Relaxed structures from a DFT study of P at the Σ11 (113)[1-10] symmetric tilt grain boundary in fcc Cu

They can include metastable forms and reference structures, such as a clean host or a free molecule. Learned potentials proposed many of the starting structures, and made any amorphous part.

A periodic cell (Cu175P), relaxed in r2SCAN with the first 24 atoms held:
176
Lattice="5.0567 -8.3857 0 5.0567 8.3857 0 0 0 24.0057" pbc="T T T"
Cu 5.689 -6.271 0
Cu 1.896 -2.078 0
Cu 4.424 -2.078 0
Cu 6.953 -2.078 0
Cu 3.16 2.115 0
Cu 5.689 2.115 0
Cu 8.217 2.115 0
Cu 4.424 6.308 0
Cu 3.16 -3.997 1.195
Cu 5.689 -3.997 1.195
Cu 1.896 0.196 1.195
Cu 4.425 0.196 1.195
Cu 6.953 0.196 1.195
Cu 9.481 0.196 1.195
Cu 3.16 4.389 1.195
Cu 5.689 4.389 1.195
Cu 3.16 -3.997 22.811
Cu 5.689 -3.997 22.811
Cu 1.896 0.196 22.811
Cu 4.425 0.196 22.811
Cu 6.953 0.196 22.811
Cu 9.481 0.196 22.811
Cu 3.16 4.389 22.811
Cu 5.689 4.389 22.811
Cu 4.427 -5.912 2.206
Cu 3.163 -1.721 2.201
Cu 5.691 -1.72 2.202
Cu 8.22 -1.72 2.203
Cu 1.899 2.473 2.204
Cu 4.426 2.473 2.202
Cu 6.955 2.473 2.205
Cu 5.692 6.666 2.202
Cu 4.431 -3.62 3.327
Cu 6.956 -3.622 3.323
Cu 0.639 0.574 3.327
Cu 3.165 0.57 3.325
Cu 5.691 0.573 3.325
Cu 8.221 0.574 3.323
Cu 4.433 4.764 3.321
Cu 6.959 4.766 3.326
Cu 5.698 -5.53 4.378
Cu 1.905 -1.336 4.372
Cu 4.433 -1.338 4.372
Cu 6.959 -1.335 4.368
Cu 3.167 2.853 4.375
Cu 5.692 2.853 4.376
Cu 8.223 2.859 4.374
Cu 4.436 7.053 4.369
Cu 3.172 5.16 5.445
Cu 3.17 -3.232 5.47
Cu 5.7 -3.239 5.472
Cu 1.903 0.954 5.476
Cu 4.434 0.95 5.475
Cu 6.965 0.952 5.467
Cu 9.486 0.956 5.467
Cu 5.697 5.146 5.47
Cu 4.434 -5.143 6.531
Cu 6.961 -5.144 6.533
Cu 0.637 -0.963 6.53
Cu 5.704 -0.966 6.529
Cu 8.227 -0.955 6.531
Cu 3.172 -0.949 6.533
Cu 4.436 3.238 6.528
Cu 6.963 3.24 6.527
Cu 5.677 -7.063 7.622
Cu 1.907 -2.857 7.63
Cu 4.436 -2.854 7.631
Cu 6.968 -2.859 7.634
Cu 5.719 1.313 7.618
Cu 8.226 1.339 7.628
Cu 3.17 1.351 7.633
Cu 4.434 5.523 7.632
Cu 3.171 -4.768 8.678
Cu 5.694 -4.769 8.678
Cu 1.91 -0.569 8.673
Cu 4.431 -0.569 8.675
Cu 6.965 -0.581 8.68
Cu 9.489 -0.581 8.68
P 3.17 3.619 8.675
Cu 5.704 3.613 8.673
Cu 4.434 -6.67 9.801
Cu 3.173 -2.481 9.803
Cu 5.681 -2.456 9.814
Cu 8.23 -2.469 9.806
Cu 1.903 1.711 9.804
Cu 4.437 1.708 9.802
Cu 6.964 1.714 9.8
Cu 5.722 5.921 9.809
Cu 4.438 -4.398 10.813
Cu 6.968 -4.395 10.802
Cu 0.642 -0.197 10.812
Cu 3.168 -0.207 10.811
Cu 5.693 -0.193 10.814
Cu 8.223 -0.203 10.811
Cu 4.432 3.987 10.797
Cu 6.96 3.986 10.809
Cu 5.709 -6.313 12.005
Cu 1.918 -2.126 12.01
Cu 4.44 -2.123 12.013
Cu 6.969 -2.121 12.003
Cu 3.178 2.057 12.026
Cu 5.706 2.071 12.003
Cu 8.236 2.065 12.007
Cu 4.445 6.261 12
Cu 4.446 -4.399 13.202
Cu 6.978 -4.397 13.189
Cu 0.655 -0.206 13.201
Cu 3.184 -0.209 13.205
Cu 5.715 -0.206 13.202
Cu 8.242 -0.206 13.201
Cu 4.449 3.987 13.186
Cu 6.98 3.986 13.199
Cu 4.448 -6.674 14.209
Cu 3.18 -2.483 14.214
Cu 5.71 -2.483 14.21
Cu 8.239 -2.48 14.209
Cu 1.916 1.711 14.214
Cu 4.448 1.711 14.213
Cu 6.973 1.712 14.208
Cu 5.708 5.903 14.208
Cu 3.18 -4.773 15.334
Cu 5.71 -4.771 15.329
Cu 1.914 -0.578 15.334
Cu 4.443 -0.579 15.334
Cu 6.973 -0.579 15.333
Cu 9.501 -0.578 15.333
Cu 3.181 3.616 15.326
Cu 5.707 3.616 15.327
Cu 5.704 -7.053 16.381
Cu 1.911 -2.86 16.38
Cu 4.441 -2.861 16.38
Cu 6.97 -2.86 16.378
Cu 3.176 1.334 16.38
Cu 5.704 1.333 16.38
Cu 8.232 1.332 16.376
Cu 4.441 5.527 16.378
Cu 4.438 -5.153 17.476
Cu 6.966 -5.152 17.476
Cu 0.644 -0.959 17.479
Cu 3.173 -0.96 17.479
Cu 5.701 -0.96 17.477
Cu 8.23 -0.96 17.479
Cu 4.438 3.235 17.476
Cu 6.964 3.234 17.476
Cu 3.171 -3.245 18.535
Cu 5.699 -3.245 18.534
Cu 1.905 0.949 18.535
Cu 4.434 0.949 18.535
Cu 6.963 0.948 18.534
Cu 9.489 0.949 18.534
Cu 3.171 5.141 18.534
Cu 5.699 5.142 18.536
Cu 5.695 -5.537 19.633
Cu 1.904 -1.343 19.634
Cu 4.432 -1.344 19.634
Cu 6.96 -1.344 19.633
Cu 3.167 2.85 19.633
Cu 5.695 2.85 19.634
Cu 8.223 2.85 19.632
Cu 4.431 7.042 19.634
Cu 4.43 -3.625 20.679
Cu 6.957 -3.625 20.679
Cu 0.635 0.568 20.679
Cu 3.165 0.568 20.68
Cu 5.693 0.569 20.679
Cu 8.22 0.568 20.679
Cu 4.428 4.761 20.68
Cu 6.958 4.761 20.68
Cu 4.424 -5.915 21.803
Cu 3.162 -1.722 21.803
Cu 5.69 -1.721 21.803
Cu 8.219 -1.722 21.803
Cu 1.897 2.471 21.803
Cu 4.425 2.47 21.804
Cu 6.955 2.471 21.803
Cu 5.691 6.664 21.803

A periodic cell (Cu176P), relaxed in r2SCAN with the first 24 atoms held:
177
Lattice="5.0567 -8.3857 0 5.0567 8.3857 0 0 0 24.0057" pbc="T T T"
Cu 5.689 -6.271 0
Cu 1.896 -2.078 0
Cu 4.424 -2.078 0
Cu 6.953 -2.078 0
Cu 3.16 2.115 0
Cu 5.689 2.115 0
Cu 8.217 2.115 0
Cu 4.424 6.308 0
Cu 3.16 -3.997 1.195
Cu 5.689 -3.997 1.195
Cu 1.896 0.196 1.195
Cu 4.425 0.196 1.195
Cu 6.953 0.196 1.195
Cu 9.481 0.196 1.195
Cu 3.16 4.389 1.195
Cu 5.689 4.389 1.195
Cu 3.16 -3.997 22.811
Cu 5.689 -3.997 22.811
Cu 1.896 0.196 22.811
Cu 4.425 0.196 22.811
Cu 6.953 0.196 22.811
Cu 9.481 0.196 22.811
Cu 3.16 4.389 22.811
Cu 5.689 4.389 22.811
Cu 4.426 -5.914 2.194
Cu 3.164 -1.72 2.196
Cu 5.691 -1.721 2.196
Cu 8.22 -1.72 2.192
Cu 1.899 2.473 2.196
Cu 4.427 2.473 2.197
Cu 6.953 2.473 2.197
Cu 5.693 6.666 2.191
Cu 4.429 -3.621 3.316
Cu 6.961 -3.62 3.316
Cu 0.639 0.573 3.317
Cu 3.166 0.575 3.32
Cu 5.692 0.575 3.32
Cu 8.22 0.573 3.318
Cu 4.429 4.767 3.313
Cu 6.954 4.765 3.317
Cu 4.433 7.047 4.346
Cu 5.699 -5.529 4.355
Cu 1.905 -1.336 4.355
Cu 4.433 -1.333 4.358
Cu 6.961 -1.337 4.353
Cu 3.171 2.858 4.363
Cu 5.693 2.857 4.364
Cu 8.221 2.856 4.356
Cu 3.167 -3.234 5.446
Cu 5.704 -3.234 5.444
Cu 9.492 0.961 5.445
Cu 1.912 0.961 5.46
Cu 4.435 0.963 5.467
Cu 6.958 0.96 5.459
Cu 3.177 5.15 5.453
Cu 5.694 5.149 5.455
Cu 4.44 -5.136 6.493
Cu 6.973 -5.14 6.51
Cu 0.64 -0.949 6.488
Cu 3.173 -0.945 6.506
Cu 5.704 -0.946 6.503
Cu 8.237 -0.949 6.485
Cu 6.962 3.246 6.511
Cu 4.439 3.251 6.526
Cu 5.7 -7.03 7.591
Cu 1.904 -2.854 7.594
Cu 6.978 -2.856 7.59
Cu 4.442 -2.848 7.576
Cu 3.181 1.354 7.63
Cu 5.702 1.352 7.629
Cu 8.238 1.355 7.589
Cu 4.441 5.547 7.618
Cu 3.185 -4.757 8.635
Cu 5.702 -4.758 8.636
Cu 1.881 -0.561 8.605
Cu 4.442 -0.572 8.648
Cu 7.003 -0.565 8.601
Cu 9.498 -0.548 8.633
Cu 3.179 3.632 8.677
Cu 5.707 3.63 8.677
Cu 3.188 -2.495 9.731
Cu 5.704 -2.5 9.727
Cu 4.443 -6.639 9.77
Cu 8.226 -2.435 9.774
Cu 1.883 1.744 9.773
Cu 4.444 1.719 9.822
Cu 7.005 1.741 9.767
Cu 5.719 5.955 9.775
Cu 2.992 -0.306 10.709
Cu 5.89 -0.312 10.703
Cu 4.446 -4.372 10.796
Cu 6.932 -4.341 10.782
Cu 0.595 -0.174 10.799
Cu 8.288 -0.179 10.796
Cu 7.018 4.045 10.78
Cu 4.445 4.085 10.788
Cu 5.679 -6.287 12.004
Cu 1.881 -2.153 12.004
Cu 7.016 -2.155 12.003
Cu 4.448 -2.139 12.004
P 4.446 0.659 12.003
Cu 8.278 2.094 12.003
Cu 3.058 2.339 12.008
Cu 5.84 2.336 11.999
Cu 4.449 6.298 12.003
Cu 4.45 -4.371 13.212
Cu 6.935 -4.339 13.227
Cu 0.603 -0.175 13.209
Cu 8.296 -0.177 13.207
Cu 7.022 4.043 13.224
Cu 4.451 4.085 13.217
Cu 2.999 -0.308 13.304
Cu 5.898 -0.31 13.298
Cu 4.445 -6.638 14.237
Cu 8.231 -2.433 14.231
Cu 1.884 1.743 14.24
Cu 4.448 1.719 14.185
Cu 7.007 1.741 14.234
Cu 5.724 5.953 14.231
Cu 3.191 -2.498 14.28
Cu 5.707 -2.498 14.276
Cu 3.183 3.632 15.328
Cu 5.711 3.633 15.329
Cu 3.187 -4.758 15.372
Cu 5.704 -4.757 15.372
Cu 1.885 -0.563 15.405
Cu 4.447 -0.572 15.359
Cu 7.008 -0.563 15.401
Cu 9.504 -0.547 15.373
Cu 5.703 -7.03 16.417
Cu 1.906 -2.854 16.416
Cu 6.981 -2.855 16.412
Cu 4.444 -2.846 16.43
Cu 3.185 1.353 16.377
Cu 5.705 1.354 16.376
Cu 8.24 1.355 16.416
Cu 4.444 5.548 16.388
Cu 4.442 -5.136 17.514
Cu 6.976 -5.141 17.495
Cu 0.641 -0.949 17.521
Cu 3.175 -0.946 17.503
Cu 5.707 -0.945 17.502
Cu 8.24 -0.949 17.52
Cu 6.964 3.245 17.497
Cu 4.442 3.252 17.479
Cu 1.915 0.961 18.545
Cu 4.438 0.964 18.539
Cu 6.96 0.961 18.546
Cu 3.169 -3.234 18.561
Cu 5.706 -3.234 18.56
Cu 9.494 0.961 18.561
Cu 3.179 5.149 18.552
Cu 5.696 5.148 18.553
Cu 4.434 -1.335 19.647
Cu 3.173 2.857 19.642
Cu 5.695 2.858 19.642
Cu 8.224 2.857 19.65
Cu 5.703 -5.529 19.651
Cu 1.906 -1.337 19.652
Cu 6.962 -1.336 19.653
Cu 4.433 7.047 19.662
Cu 4.429 -3.622 20.691
Cu 6.962 -3.621 20.69
Cu 0.641 0.573 20.688
Cu 3.167 0.574 20.685
Cu 5.693 0.574 20.685
Cu 8.22 0.574 20.688
Cu 4.429 4.765 20.694
Cu 6.955 4.765 20.69
Cu 4.428 -5.915 21.81
Cu 3.163 -1.72 21.809
Cu 5.69 -1.72 21.81
Cu 8.217 -1.72 21.815
Cu 1.901 2.472 21.81
Cu 4.428 2.472 21.808
Cu 6.955 2.472 21.809
Cu 5.692 6.666 21.815

A periodic cell (Cu176P), relaxed in r2SCAN with the first 24 atoms held:
177
Lattice="5.0567 -8.3857 0 5.0567 8.3857 0 0 0 24.0057" pbc="T T T"
Cu 5.689 -6.271 0
Cu 1.896 -2.078 0
Cu 4.424 -2.078 0
Cu 6.953 -2.078 0
Cu 3.16 2.115 0
Cu 5.689 2.115 0
Cu 8.217 2.115 0
Cu 4.424 6.308 0
Cu 3.16 -3.997 1.195
Cu 5.689 -3.997 1.195
Cu 1.896 0.196 1.195
Cu 4.425 0.196 1.195
Cu 6.953 0.196 1.195
Cu 9.481 0.196 1.195
Cu 3.16 4.389 1.195
Cu 5.689 4.389 1.195
Cu 3.16 -3.997 22.811
Cu 5.689 -3.997 22.811
Cu 1.896 0.196 22.811
Cu 4.425 0.196 22.811
Cu 6.953 0.196 22.811
Cu 9.481 0.196 22.811
Cu 3.16 4.389 22.811
Cu 5.689 4.389 22.811
Cu 4.438 -5.914 2.193
Cu 3.172 -1.721 2.197
Cu 5.702 -1.721 2.192
Cu 8.232 -1.721 2.191
Cu 1.909 2.471 2.195
Cu 4.437 2.473 2.196
Cu 6.964 2.471 2.195
Cu 5.702 6.665 2.195
Cu 4.445 -3.622 3.312
Cu 6.976 -3.621 3.313
Cu 0.653 0.572 3.316
Cu 3.181 0.574 3.32
Cu 5.708 0.572 3.319
Cu 8.24 0.571 3.314
Cu 4.444 4.766 3.316
Cu 6.971 4.764 3.315
Cu 6.989 -1.341 4.349
Cu 5.723 -5.532 4.354
Cu 1.926 -1.336 4.358
Cu 4.457 -1.339 4.354
Cu 3.191 2.857 4.36
Cu 5.715 2.855 4.359
Cu 8.248 2.853 4.352
Cu 4.458 7.047 4.354
Cu 3.198 -3.238 5.44
Cu 5.732 -3.241 5.442
Cu 6.998 0.956 5.445
Cu 1.937 0.96 5.459
Cu 4.464 0.959 5.461
Cu 9.527 0.956 5.451
Cu 3.201 5.147 5.455
Cu 5.723 5.15 5.451
Cu 4.477 -5.149 6.497
Cu 7.003 -5.142 6.512
Cu 5.752 -0.953 6.487
Cu 8.276 -0.953 6.496
Cu 0.685 -0.947 6.51
Cu 3.211 -0.948 6.5
Cu 4.468 3.246 6.518
Cu 7.001 3.244 6.495
Cu 5.757 -7.044 7.617
Cu 4.482 -2.863 7.569
Cu 7.009 -2.851 7.595
Cu 1.95 -2.848 7.583
Cu 8.283 1.343 7.591
Cu 3.218 1.352 7.619
Cu 5.76 1.354 7.592
Cu 4.48 5.536 7.609
Cu 3.218 -4.774 8.626
Cu 5.746 -4.774 8.642
Cu 4.529 -0.566 8.592
Cu 7.046 -0.556 8.629
Cu 9.552 -0.563 8.645
Cu 5.761 3.635 8.64
Cu 1.976 -0.563 8.65
Cu 3.214 3.625 8.674
Cu 3.229 -2.511 9.717
Cu 5.739 -2.452 9.719
Cu 4.486 -6.675 9.766
Cu 8.281 -2.446 9.756
Cu 1.972 1.706 9.837
Cu 4.518 1.734 9.761
Cu 7.034 1.739 9.769
Cu 5.784 5.942 9.763
Cu 3.395 -0.295 10.679
Cu 4.553 4.081 10.746
Cu 4.46 -4.428 10.76
Cu 6.954 -4.3 10.759
Cu 0.686 -0.213 10.779
Cu 5.848 -0.19 10.753
Cu 8.324 -0.192 10.807
Cu 7.037 4.022 10.796
Cu 4.575 -2.276 11.893
Cu 3.264 2.443 11.86
Cu 5.658 -6.224 11.992
Cu 1.958 -2.094 12.027
Cu 7.04 -2.106 11.968
Cu 5.726 2.11 11.963
Cu 8.219 2.061 12.001
Cu 4.468 6.232 11.969
Cu 2.24 0.527 12.477
Cu 4.391 -4.432 13.202
Cu 6.924 -4.322 13.191
Cu 0.268 -0.266 13.228
Cu 5.748 -0.164 13.161
Cu 8.076 -0.173 13.206
Cu 4.437 4.036 13.209
Cu 6.921 3.978 13.195
P 3.651 -0.8 13.329
Cu 4.293 1.684 14.124
Cu 5.687 -2.46 14.223
Cu 8.215 -2.433 14.212
Cu 6.879 1.74 14.232
Cu 5.661 5.904 14.25
Cu 4.337 -6.662 14.257
Cu 1.753 1.871 14.32
Cu 3.116 -2.65 14.351
Cu 1.895 -0.523 15.223
Cu 5.649 3.622 15.344
Cu 3.141 3.656 15.331
Cu 3.113 -4.808 15.395
Cu 5.617 -4.69 15.372
Cu 4.451 -0.551 15.431
Cu 9.438 -0.562 15.402
Cu 6.944 -0.548 15.378
Cu 5.651 -7.032 16.416
Cu 1.854 -2.845 16.434
Cu 6.938 -2.824 16.394
Cu 8.176 1.342 16.433
Cu 3.125 1.377 16.399
Cu 5.651 1.373 16.395
Cu 4.399 5.545 16.408
Cu 4.405 -2.842 16.458
Cu 4.397 -5.141 17.521
Cu 6.926 -5.121 17.484
Cu 0.63 -0.931 17.476
Cu 3.127 -0.927 17.487
Cu 5.683 -0.935 17.523
Cu 8.202 -0.945 17.528
Cu 4.397 3.265 17.496
Cu 6.916 3.252 17.519
Cu 4.404 0.97 18.544
Cu 3.137 -3.227 18.568
Cu 5.679 -3.227 18.566
Cu 1.878 0.975 18.554
Cu 6.932 0.968 18.565
Cu 9.467 0.961 18.565
Cu 3.138 5.158 18.555
Cu 5.662 5.166 18.564
Cu 1.882 -1.325 19.644
Cu 4.407 -1.328 19.649
Cu 3.144 2.863 19.642
Cu 5.676 -5.522 19.652
Cu 6.941 -1.332 19.664
Cu 5.667 2.863 19.653
Cu 8.2 2.86 19.659
Cu 4.418 7.056 19.651
Cu 4.414 -3.616 20.693
Cu 6.944 -3.618 20.695
Cu 0.624 0.578 20.693
Cu 3.151 0.58 20.686
Cu 5.676 0.578 20.688
Cu 8.208 0.576 20.693
Cu 4.41 4.771 20.693
Cu 6.938 4.769 20.692
Cu 4.417 -5.912 21.812
Cu 3.151 -1.717 21.807
Cu 5.679 -1.718 21.813
Cu 8.211 -1.718 21.813
Cu 1.889 2.475 21.81
Cu 4.415 2.475 21.812
Cu 6.943 2.473 21.812
Cu 5.683 6.668 21.811

A slab (Cu175P), relaxed in r2SCAN with the first 24 atoms held:
176
Lattice="5.0567 -8.3857 0 5.0567 8.3857 0 0 0 35.59" pbc="T T F"
Cu 3.157 -3.975 16.061
Cu 5.686 -3.975 16.061
Cu 1.893 0.218 16.061
Cu 4.422 0.218 16.061
Cu 6.95 0.218 16.061
Cu 9.479 0.218 16.061
Cu 3.157 4.411 16.061
Cu 5.686 4.411 16.061
Cu 5.686 -6.247 17.254
Cu 1.893 -2.054 17.254
Cu 4.422 -2.054 17.254
Cu 6.95 -2.054 17.254
Cu 3.158 2.139 17.254
Cu 5.686 2.139 17.254
Cu 8.214 2.139 17.254
Cu 4.422 6.332 17.254
Cu 3.157 -3.977 18.452
Cu 5.686 -3.977 18.452
Cu 1.893 0.216 18.452
Cu 4.422 0.216 18.452
Cu 6.95 0.216 18.452
Cu 9.479 0.216 18.452
Cu 3.157 4.409 18.452
Cu 5.686 4.409 18.452
Cu 4.519 -4.402 6.489
Cu 0.655 -0.166 6.516
Cu 3.185 -0.168 6.517
Cu 5.716 -0.166 6.507
Cu 8.237 -0.168 6.508
Cu 4.378 3.983 6.491
Cu 6.975 4.008 6.499
P 6.974 -4.291 6.583
Cu 1.918 1.816 7.327
Cu 3.192 -2.482 7.42
Cu 5.724 -2.459 7.41
Cu 8.224 -2.461 7.41
Cu 6.976 1.74 7.429
Cu 5.703 5.906 7.419
Cu 4.427 -6.678 7.462
Cu 4.468 1.709 7.463
Cu 3.195 -4.769 8.543
Cu 1.918 -0.566 8.544
Cu 5.697 3.617 8.543
Cu 5.723 -4.775 8.602
Cu 4.451 -0.599 8.557
Cu 6.975 -0.566 8.567
Cu 9.499 -0.602 8.554
Cu 3.167 3.61 8.599
Cu 5.713 -7.052 9.616
Cu 1.916 -2.839 9.615
Cu 4.44 -2.847 9.622
Cu 6.972 -2.835 9.638
Cu 3.175 1.335 9.615
Cu 5.71 1.351 9.633
Cu 8.236 1.35 9.631
Cu 4.448 5.538 9.621
Cu 4.441 -5.131 10.71
Cu 6.968 -5.146 10.747
Cu 0.652 -0.939 10.709
Cu 3.174 -0.938 10.709
Cu 5.702 -0.937 10.712
Cu 8.237 -0.937 10.711
Cu 4.437 3.254 10.71
Cu 6.968 3.266 10.694
Cu 3.171 -3.222 11.78
Cu 5.701 -3.224 11.778
Cu 1.907 0.965 11.786
Cu 4.435 0.97 11.781
Cu 6.965 0.974 11.781
Cu 9.493 0.97 11.781
Cu 3.173 5.16 11.777
Cu 5.701 5.163 11.78
Cu 5.691 -5.519 12.885
Cu 1.906 -1.323 12.873
Cu 4.433 -1.322 12.872
Cu 6.962 -1.319 12.873
Cu 3.173 2.867 12.886
Cu 5.697 2.873 12.867
Cu 8.223 2.872 12.867
Cu 4.434 7.065 12.872
Cu 4.429 -3.605 13.924
Cu 6.957 -3.605 13.925
Cu 0.635 0.587 13.929
Cu 3.165 0.588 13.93
Cu 5.693 0.591 13.929
Cu 8.221 0.59 13.928
Cu 4.428 4.782 13.925
Cu 6.957 4.782 13.925
Cu 3.162 -1.7 15.047
Cu 5.69 -1.699 15.047
Cu 8.219 -1.7 15.046
Cu 6.955 2.495 15.044
Cu 5.69 6.685 15.046
Cu 4.424 -5.892 15.051
Cu 1.898 2.492 15.05
Cu 4.428 2.494 15.051
Cu 4.425 -5.894 19.461
Cu 3.16 -1.701 19.462
Cu 5.689 -1.701 19.46
Cu 8.218 -1.702 19.459
Cu 1.897 2.491 19.459
Cu 4.425 2.492 19.461
Cu 6.954 2.492 19.464
Cu 5.689 6.684 19.462
Cu 4.429 -3.605 20.586
Cu 6.957 -3.605 20.587
Cu 0.637 0.588 20.587
Cu 3.165 0.588 20.587
Cu 5.693 0.588 20.586
Cu 8.222 0.588 20.586
Cu 4.428 4.781 20.587
Cu 6.957 4.781 20.586
Cu 5.697 -5.516 21.632
Cu 1.903 -1.323 21.635
Cu 4.432 -1.323 21.633
Cu 6.961 -1.323 21.633
Cu 3.167 2.87 21.632
Cu 5.695 2.87 21.635
Cu 8.225 2.87 21.634
Cu 4.432 7.063 21.633
Cu 3.171 -3.225 22.733
Cu 5.7 -3.225 22.734
Cu 1.907 0.968 22.734
Cu 4.436 0.968 22.733
Cu 6.964 0.968 22.733
Cu 9.492 0.968 22.733
Cu 3.171 5.161 22.733
Cu 5.7 5.161 22.733
Cu 4.441 -5.132 23.796
Cu 6.968 -5.132 23.796
Cu 0.647 -0.939 23.797
Cu 3.176 -0.939 23.796
Cu 5.704 -0.94 23.796
Cu 8.232 -0.94 23.796
Cu 4.439 3.254 23.796
Cu 6.968 3.254 23.796
Cu 5.709 -7.04 24.885
Cu 1.916 -2.847 24.885
Cu 4.445 -2.847 24.885
Cu 6.973 -2.847 24.886
Cu 3.18 1.345 24.885
Cu 5.709 1.346 24.885
Cu 8.237 1.345 24.885
Cu 4.445 5.538 24.885
Cu 3.185 -4.759 25.959
Cu 5.714 -4.759 25.961
Cu 1.92 -0.566 25.96
Cu 4.449 -0.566 25.961
Cu 6.977 -0.567 25.96
Cu 9.505 -0.566 25.961
Cu 3.184 3.627 25.961
Cu 5.713 3.626 25.959
Cu 4.452 -6.683 27.031
Cu 3.188 -2.491 27.032
Cu 5.716 -2.491 27.032
Cu 8.244 -2.491 27.032
Cu 1.923 1.702 27.032
Cu 4.451 1.702 27.032
Cu 6.98 1.702 27.032
Cu 5.715 5.895 27.032
Cu 4.454 -4.372 28.155
Cu 6.982 -4.372 28.157
Cu 0.661 -0.179 28.155
Cu 3.19 -0.179 28.156
Cu 5.718 -0.179 28.156
Cu 8.246 -0.179 28.155
Cu 4.453 4.013 28.155
Cu 6.982 4.013 28.154
Cu 5.718 -6.277 29.083
Cu 1.925 -2.084 29.082
Cu 4.454 -2.084 29.084
Cu 6.982 -2.084 29.083
Cu 3.189 2.108 29.084
Cu 5.718 2.109 29.083
Cu 8.246 2.109 29.082
Cu 4.453 6.301 29.082
